Relaxed structures from a DFT study of an Al dangling bond (backed by three N) near the interface of Si3N4 on the polar faces of Al0.25Ga0.75N

They can include metastable forms and reference structures, such as a clean host or a free molecule. Learned potentials proposed many of the starting structures, and made any amorphous part.

A periodic cell (Al40Ga110H41N292Si100, charge +1), relaxed in HSE06:
583
Lattice="11.0371 11.4701 0 -11.9201 11.4701 0 -0.3003 -0.2072 23.7841" pbc="T T T"
H -4.183 10.317 0.018
H 7.311 10.32 0.024
N 0.039 6.631 0.533
N -1.722 12.672 0.472
N 9.757 12.673 0.481
N -0.403 18.104 0.532
N -2.304 4.41 0.681
N -2.747 15.88 0.675
N 0.751 3.523 0.839
N 2.124 8.902 0.844
N -0.915 9.683 0.825
N -7.175 11.079 0.769
N 4.306 11.078 0.77
N -4.929 13.452 0.801
N 6.552 13.453 0.808
N -8.089 14.185 0.832
N 3.39 14.187 0.83
N 0.309 14.994 0.834
N -5.833 16.497 0.759
N 5.647 16.498 0.763
N -1.357 21.155 0.837
N -3.174 7.374 0.918
N -6.235 8.044 0.914
N 5.245 8.043 0.914
N -3.615 18.844 0.92
N 1.68 20.374 0.851
N 3.099 5.806 0.972
N -4.008 10.422 1.006
N 7.475 10.423 1.014
N -10.285 11.89 0.972
N 1.195 11.888 0.958
N 2.657 17.279 0.966
Ga -3.175 13.969 1.239
Ga 8.304 13.969 1.246
Ga -1.339 7.86 1.33
Al -2.227 10.972 1.316
Al 9.253 10.974 1.328
Ga -1.78 19.329 1.333
Al 0.404 1.682 1.363
Ga -0.526 4.874 1.396
Ga -3.646 5.575 1.44
Ga 1.787 7.054 1.371
Al 0.839 10.191 1.421
Ga -5.381 11.745 1.419
Ga 6.096 11.745 1.421
Ga -8.556 12.365 1.438
Ga 2.922 12.365 1.433
Al -0.036 13.151 1.353
Ga -6.232 14.663 1.393
Ga 5.245 14.664 1.396
Ga -0.969 16.344 1.39
Ga -4.087 17.044 1.437
Ga 1.345 18.523 1.373
Al 0.397 21.662 1.432
Ga 2.577 4.093 1.46
Al 4.765 6.27 1.451
Ga -4.491 8.633 1.542
Ga 6.988 8.632 1.544
Ga -7.577 9.331 1.494
Ga 3.901 9.331 1.494
Ga 2.136 15.566 1.455
Al 4.322 17.74 1.452
N -2.251 10.939 3.234
N 9.23 10.943 3.249
N 0.358 1.759 3.286
N -2.683 2.515 3.262
N -0.513 4.847 3.314
N -1.376 7.843 3.291
N 0.862 10.078 3.329
N -0.084 13.228 3.27
N -3.127 13.987 3.25
N -0.956 16.319 3.305
N -1.817 19.313 3.295
N 0.421 21.55 3.343
N 2.573 4.054 3.412
N -3.652 5.549 3.365
N -6.651 6.33 3.374
N 4.829 6.331 3.373
N 1.733 7.116 3.37
N -7.58 9.323 3.421
N 3.899 9.323 3.42
N -5.393 11.676 3.369
N 6.086 11.676 3.372
N -8.428 12.425 3.391
N 3.053 12.427 3.381
N -6.258 14.793 3.354
N 5.22 14.793 3.357
N 2.133 15.525 3.403
N -4.094 17.019 3.363
N 1.291 18.585 3.372
N -4.529 8.615 3.451
N 6.95 8.615 3.453
Ga -2.278 4.29 3.948
Al 3.043 5.834 3.91
Ga -0.931 9.65 3.927
Ga -10.234 11.921 3.923
Ga 1.245 11.919 3.911
Ga -1.821 12.714 3.938
Ga -4.92 13.484 3.921
Ga 6.555 13.484 3.923
Ga -2.717 15.758 3.946
Al 2.6 17.3 3.914
Ga -1.374 21.116 3.933
Ga -1.379 1.245 3.953
Ga 0.803 3.522 3.972
Ga -0.032 6.613 3.987
Ga -3.148 7.344 3.974
Al -6.261 8.079 4.012
Al 5.217 8.081 4.011
Al 2.14 8.857 3.994
Ga -4.023 10.436 3.966
Ga 7.451 10.436 3.968
Ga -7.13 11.142 4.032
Ga 4.344 11.145 4.032
Ga -8.013 14.227 3.985
Ga 3.461 14.226 3.985
Ga 0.361 14.992 3.961
Al -5.83 16.528 3.97
Al 5.647 16.527 3.972
Ga -0.474 18.077 3.99
Ga -3.589 18.812 3.974
Al 1.7 20.323 3.997
N 3.002 5.848 5.842
N 2.559 17.312 5.845
N -1.374 1.23 5.923
N 0.776 3.541 5.945
N -2.227 4.301 5.902
N -5.37 5.043 5.859
N -0.03 6.563 5.939
N -3.142 7.361 5.912
N -6.284 8.129 5.893
N 5.195 8.131 5.892
N -9.311 8.851 5.9
N 2.166 8.855 5.897
N -0.941 9.653 5.879
N -4.053 10.455 5.919
N 7.424 10.456 5.923
N -10.228 11.936 5.918
N 1.254 11.932 5.888
N -1.821 12.698 5.891
N -4.929 13.428 5.897
N 6.548 13.429 5.901
N -8.019 14.221 5.93
N 3.455 14.221 5.928
N 0.334 15.014 5.917
N -2.667 15.771 5.898
N -5.81 16.514 5.857
N -0.472 18.028 5.942
N -3.583 18.83 5.913
N -1.383 21.119 5.887
N -7.106 11.128 5.986
N 4.371 11.131 5.985
Ga -2.724 2.505 6.507
Ga 2.584 4.059 6.506
Al -0.501 4.813 6.513
Ga -3.607 5.562 6.494
Ga -6.705 6.32 6.511
Ga 4.779 6.323 6.508
Al 1.725 7.098 6.484
Ga -1.366 7.879 6.528
Ga -4.501 8.646 6.501
Ga 6.977 8.642 6.501
Al -7.58 9.363 6.521
Al 3.896 9.367 6.52
Ga -10.645 10.136 6.542
Ga 0.833 10.149 6.543
Ga -2.265 10.919 6.539
Ga 9.209 10.907 6.539
Al -5.366 11.684 6.527
Al 6.106 11.684 6.529
Ga -3.155 13.969 6.508
Ga -6.243 14.73 6.528
Ga 5.225 14.73 6.529
Ga 2.128 15.521 6.517
Al -0.936 16.27 6.52
Ga -4.043 17.027 6.494
Al 1.283 18.559 6.487
Ga -1.806 19.338 6.532
Ga 0.388 1.739 6.576
Ga -8.454 12.435 6.556
Ga 3.011 12.435 6.559
Ga -0.055 13.208 6.553
N -0.495 4.808 8.411
N -3.651 5.555 8.432
N 1.729 7.098 8.377
N -4.532 8.627 8.447
N 6.948 8.624 8.447
N -7.553 9.327 8.414
N 3.925 9.33 8.411
N -5.377 11.686 8.433
N 6.098 11.687 8.437
N -0.928 16.259 8.417
N -4.09 17.023 8.431
N 1.287 18.56 8.379
N -2.729 2.507 8.458
N 2.629 4.019 8.472
N -6.651 6.314 8.473
N 4.833 6.318 8.47
N -1.375 7.917 8.471
N -10.63 10.177 8.52
N 0.847 10.192 8.518
N -2.266 10.917 8.492
N 9.209 10.903 8.498
N -8.483 12.469 8.524
N 2.983 12.471 8.524
N -0.023 13.17 8.525
N -3.16 13.973 8.451
N -6.284 14.755 8.488
N 5.189 14.755 8.489
N 2.17 15.476 8.479
N -1.813 19.378 8.476
N 0.419 1.705 8.65
Ga -2.285 4.318 9.028
Al -5.373 5.034 9.049
Ga -0.038 6.625 9.021
Ga -3.165 7.363 9.014
Al -6.252 8.086 9.027
Al 5.225 8.091 9.025
Ga -2.719 15.779 9.026
Al -5.809 16.504 9.047
Ga -0.478 18.067 9.023
Ga -3.606 18.826 9.014
Ga -1.448 1.217 9.082
Ga 0.862 3.592 9.078
Ga 3.034 5.831 9.085
Ga -9.316 8.841 9.107
Ga 2.157 8.863 9.106
Ga -4.046 10.408 9.083
Ga 7.417 10.4 9.085
Ga -7.151 11.127 9.062
Ga 4.309 11.134 9.061
Al -10.157 11.881 9.14
Ga -1.83 12.707 9.106
Ga -4.933 13.469 9.088
Ga 6.526 13.47 9.093
Al -8.011 14.23 9.098
Al 3.455 14.228 9.1
Ga 0.403 14.984 9.127
Ga 2.583 17.279 9.088
Ga -0.918 9.7 9.188
Al 1.277 11.925 9.164
Ga -1.359 21.151 9.191
N -5.348 4.998 10.944
N -0.016 6.649 10.944
N -3.134 7.38 10.922
N -6.267 8.083 10.915
N 5.214 8.087 10.914
N -5.791 16.47 10.942
N -0.458 18.108 10.947
N -3.577 18.85 10.923
N -2.279 4.311 10.951
N 2.968 5.847 11.032
N -4.048 10.41 11.048
N 7.434 10.411 11.05
N -7.215 11.047 11.004
N 4.269 11.047 11.002
N -1.851 12.765 11.05
N -8.018 14.234 10.999
N 3.465 14.234 11.001
N -2.724 15.782 10.951
N 2.525 17.309 11.035
N -1.403 1.288 11.081
Al 0.38 1.742 11.134
N 0.83 3.53 11.113
N -9.3 8.804 11.077
N 2.18 8.809 11.074
N -10.232 11.914 11.104
N 1.249 11.922 11.089
N -4.881 13.45 11.059
N 6.604 13.45 11.065
N 0.38 14.965 11.125
N -0.92 9.757 11.208
N -1.361 21.221 11.214
Ga -0.521 4.888 11.525
Ga -0.951 16.331 11.526
Al -2.696 2.587 11.585
Ga -3.621 5.623 11.582
Ga -6.696 6.269 11.557
Ga 4.789 6.276 11.556
Ga -1.383 7.907 11.603
Ga -4.496 8.594 11.564
Ga 6.983 8.591 11.566
Al -7.55 9.261 11.602
Al 3.927 9.265 11.6
Ga -5.45 11.638 11.593
Ga 6.023 11.636 11.593
Al -0.087 13.178 11.644
Al -3.132 14.048 11.576
Ga -6.244 14.7 11.626
Ga 5.227 14.7 11.632
Ga -4.057 17.087 11.582
Ga -1.823 19.356 11.604
Al 1.671 7.079 11.674
Ga -8.426 12.439 11.712
Ga 3.036 12.436 11.702
Al 1.229 18.534 11.676
Ga 2.627 4.07 11.779
Ga -2.347 11.029 11.754
Ga 9.127 11 11.772
Ga 2.163 15.525 11.782
Ga -10.541 10.086 11.878
Ga 0.944 10.119 11.866
H -0.205 12.975 13.222
H -8.256 12.58 13.29
H 3.284 12.594 13.286
N -2.508 2.939 13.385
N -0.679 5.2 13.45
N -4.505 8.27 13.449
N -5.825 11.503 13.425
N 5.656 11.492 13.425
N -2.981 14.415 13.382
N -3.401 5.761 13.495
N -6.471 6.1 13.454
N 5.013 6.105 13.453
N 1.388 7.157 13.545
N -1.495 7.809 13.494
N 6.977 8.278 13.452
N -1.125 16.667 13.452
N -3.843 17.237 13.495
N 0.945 18.625 13.546
N -1.933 19.282 13.495
N -7.428 8.686 13.554
N 4.055 8.688 13.552
N 2.954 4.285 13.651
N -6.348 14.608 13.732
N 5.129 14.608 13.731
N 2.505 15.748 13.657
N -9.916 9.828 13.813
N 1.571 9.833 13.813
N -2.901 11.475 13.806
N 8.584 11.471 13.809
H -0.015 4.529 13.862
Si -2.32 4.566 13.928
H -7.221 9.617 13.949
H 4.26 9.62 13.944
H -5.376 14.863 13.941
Si -2.769 16.034 13.93
H -0.461 16.002 13.878
Si -3.09 7.407 14.008
Si -5.996 7.61 14.041
Si 5.486 7.616 14.043
H 6.096 14.865 13.954
Si -3.529 18.879 14.009
Si -0.218 6.844 14.115
Si -0.662 18.306 14.116
Si -7.365 16.126 14.213
Si 4.104 16.121 14.216
Si 2.38 8.349 14.313
H 0.009 14.118 14.307
Si 1.937 19.811 14.315
H 0.506 2.578 14.393
H -2.161 10.983 14.359
H 9.309 10.973 14.375
Si -4.523 11.194 14.488
Si 6.952 11.193 14.49
Si -6.298 12.829 14.464
Si 5.157 12.821 14.452
Si -3.075 13.197 14.568
Si 8.392 13.199 14.574
N 0.559 3.392 14.99
N 0.112 14.861 15.007
Si 2.181 3.921 15.118
Si -10.589 10.6 15.109
Si 0.896 10.605 15.11
N 6.819 12.861 15.147
Si 1.731 15.376 15.125
N -4.653 12.86 15.156
N -10.422 12.289 15.325
N 1.085 12.276 15.379
N -0.807 10.653 15.53
N -1.252 22.113 15.539
N -2.272 4.312 15.594
N -2.717 15.786 15.596
N -3.024 7.853 15.713
N -8.562 14.217 15.696
N 2.928 14.214 15.705
N -3.46 19.327 15.715
N -1.367 1.838 15.751
N -5.799 7.657 15.751
N 5.685 7.658 15.753
N -4.899 10.181 15.783
N 6.587 10.183 15.789
N 4.217 11.946 15.768
N -7.268 11.95 15.762
N -1.817 13.309 15.765
N -0.395 6.789 15.864
N -7.23 16.306 15.944
N 4.255 16.308 15.947
N -0.832 18.259 15.866
Si -0.859 3.46 16.023
N 2.804 8.048 16.003
N -8.682 8.055 16.007
Si -1.303 14.93 16.026
Si -0.538 12.279 16.136
Si -8.912 12.655 16.12
Si 2.581 12.654 16.144
Si -0.11 0.796 16.151
H -2.441 5.098 16.206
N 1.937 5.261 16.242
H -2.883 16.573 16.206
Si -4.453 8.591 16.289
Si 7.031 8.592 16.293
N 1.5 16.726 16.251
Si -1.681 7.583 16.748
Si -7.113 7.933 16.746
Si 4.368 7.934 16.745
N 1.278 10.02 16.746
N -10.186 10.053 16.747
Si -6.215 10.872 16.775
Si 5.265 10.871 16.779
Si -7.4 14.816 16.838
Si 4.088 14.818 16.842
Si -2.119 19.05 16.75
H -5.509 13.539 16.93
H 5.969 13.53 16.93
Si 0.485 5.758 17.005
Si 0.045 17.221 17.007
Si 3.43 5.401 17.053
Si -0.371 10.199 17.149
Si 2.992 16.867 17.056
Si -0.804 21.664 17.159
Si -8.971 9.171 17.445
Si 2.504 9.164 17.446
N -7.242 9.582 17.372
N 4.237 9.58 17.375
N -0.408 4.214 17.462
N -0.855 15.686 17.467
N -6.245 13.834 17.576
N 5.241 13.833 17.581
H -4.669 6.051 17.694
H -5.113 17.524 17.697
N -1.187 8.915 17.786
N -9.357 12.835 17.762
N 2.145 12.831 17.787
N -1.616 20.381 17.793
N -0.151 0.312 17.862
N -2.079 6.428 17.94
N 4.045 6.707 17.949
N -0.589 11.785 17.859
N -2.523 17.902 17.944
N 3.604 18.178 17.95
N -4.405 8.774 18.003
N 7.076 8.773 18.006
N -5.087 11.597 18.029
N 6.395 11.596 18.033
N 3.479 4.009 18.051
N 3.05 15.48 18.06
H -9.873 12.084 18.192
H 1.584 12.097 18.189
N 0.6 6.751 18.436
N 0.158 18.218 18.439
H -3.181 13.616 18.531
Si -3.551 5.995 18.65
H 8.278 13.621 18.577
Si -4.119 10.367 18.729
Si 7.36 10.365 18.732
Si -3.993 17.465 18.652
Si -9.257 14.201 18.787
Si 2.231 14.204 18.797
Si -1.419 3.894 18.904
Si -1.861 15.363 18.906
N -1.826 2.213 18.971
Si -6.03 12.755 19.009
Si 5.452 12.756 19.012
N -2.271 13.682 18.975
N -3.124 4.432 19.201
Si -0.913 6.517 19.227
N 2.106 8.848 19.183
N -9.377 8.851 19.178
N -3.568 15.902 19.2
Si -1.355 17.985 19.229
Si -1.121 0.686 19.282
N -2.508 10.676 19.349
Si -1.559 12.157 19.275
N 8.971 10.675 19.352
Si -1.377 9.301 19.486
Si -1.818 20.769 19.492
Si -4.982 8.129 19.567
Si 6.497 8.128 19.57
Si 4.268 6.282 19.67
Si 3.827 17.753 19.671
N 1.301 3.032 19.827
Si 1.599 7.269 19.786
N -6.948 11.403 19.807
N 4.535 11.406 19.812
N 0.862 14.504 19.828
Si 1.157 18.738 19.784
N -0.545 4.981 19.928
N -0.99 16.451 19.932
N -8.1 13.758 19.955
N 3.38 13.763 19.972
N -6.504 16.377 20.023
N 4.979 16.38 20.027
N 2.558 5.863 20.124
N -3.985 6.864 20.098
N -6.589 7.93 20.117
N 4.89 7.928 20.118
N 2.118 17.336 20.124
N -4.427 18.334 20.102
N -1.587 7.777 20.168
N -4.843 9.757 20.168
N 6.636 9.756 20.171
N -5.528 13.956 20.222
N 5.956 13.959 20.226
N -2.029 19.246 20.171
Si -4.376 4.06 20.296
Si -4.82 15.526 20.293
N -0.031 9.892 20.434
Si -9.765 10.066 20.422
Si 1.714 10.066 20.422
N -9.787 11.793 20.35
N 1.694 11.793 20.358
N -0.472 21.363 20.437
Si 1.126 4.661 20.468
Si 0.683 16.132 20.468
Si -8.153 12.202 20.65
Si -7.032 14.838 20.604
Si 4.452 14.84 20.612
Si -6.699 9.742 20.65
Si 4.779 9.743 20.652
Si 3.327 12.203 20.654
Si 1.125 1.602 20.906
Si 0.684 13.072 20.906
N -0.493 0.936 21
H -0.388 10.704 20.951
N -0.934 12.407 20.997
H -0.83 22.174 20.956
Si -2.791 7.375 21.319
H 0.145 8.222 21.346
Si -3.234 18.845 21.321
H -0.297 19.693 21.346
N 0.691 7.363 21.397
N 0.25 18.834 21.396
N -8.344 9.892 21.516
N 3.137 9.891 21.518
Si -4.22 10.093 21.766
Si 7.257 10.091 21.77
N -4.134 4.326 22.035
N -3.548 11.746 22.019
N 7.931 11.746 22.024
N -4.578 15.794 22.032
N 0.77 4.828 22.182
N -1.937 6.029 22.212
N -3.285 8.742 22.175
N 8.195 8.742 22.178
N 0.329 16.3 22.182
N -2.379 17.5 22.212
N 5.528 10.149 22.255
N -5.952 10.15 22.252
H -4.354 12.297 22.331
H 7.124 12.298 22.331
N -7.859 12.412 22.327
N 3.623 12.412 22.331
N -7.421 15.112 22.261
N 4.063 15.115 22.267
Si -1.67 1.254 22.382
N 1.662 2.295 22.396
N -1.373 3.033 22.386
H -6.018 6.141 22.393
H 5.452 6.137 22.388
Si -2.111 12.725 22.375
N 1.223 13.768 22.395
N -1.815 14.505 22.381
Si -0.171 6.238 22.491
Si -0.613 17.71 22.491
Si -2.524 4.406 22.69
Si -2.967 15.875 22.686
Si -7.431 10.83 22.802
Si 4.049 10.83 22.804
Si -6.164 16.218 22.787
Si 5.318 16.222 22.792
Si 0.365 3.349 22.898
Si -8.503 13.882 22.895
Si 2.977 13.884 22.894
Si -0.077 14.82 22.894
H 1.893 8.684 23.608
H -1.262 9.459 23.587
H 1.444 20.158 23.615
H -1.702 20.935 23.599
H -3.528 7.33 23.693
H -6.506 7.888 23.679
H 4.977 7.889 23.679
H -3.968 18.802 23.694
